Relaxed structures from a DFT study of gaseous SiF(OH); name: fluoro(hydroxo)silicon

They can include metastable forms and fragments. An ion may have rearranged or come apart. Learned potentials proposed many of the starting structures.

The neutral form of SiF(OH) (1 F, 1 H, 1 O and 1 Si atoms, singlet), relaxed in ωB97X-D3(BJ):
4
pbc="F F F"
Si -0.831 0.555 0.334
F 0.41 1.472 -0.176
O -0.233 -0.955 0.101
H 0.653 -1.071 -0.259

The cation of SiF(OH) (1 F, 1 H, 1 O and 1 Si atoms, charge +1, doublet), relaxed in ωB97X-D3(BJ):
4
pbc="F F F"
Si 0.287 -0.103 -0.723
F 0.919 1.253 -1.102
O -0.38 -0.205 0.693
H -0.826 -0.946 1.132

The anion of SiF(OH) (1 F, 1 H, 1 O and 1 Si atoms, charge -1, doublet), relaxed in ωB97X-D3(BJ):
4
pbc="F F F"
Si -0.762 0.411 -0.677
F 0.445 1.469 -0.107
O -0.095 -1.038 -0.005
H 0.411 -0.842 0.789
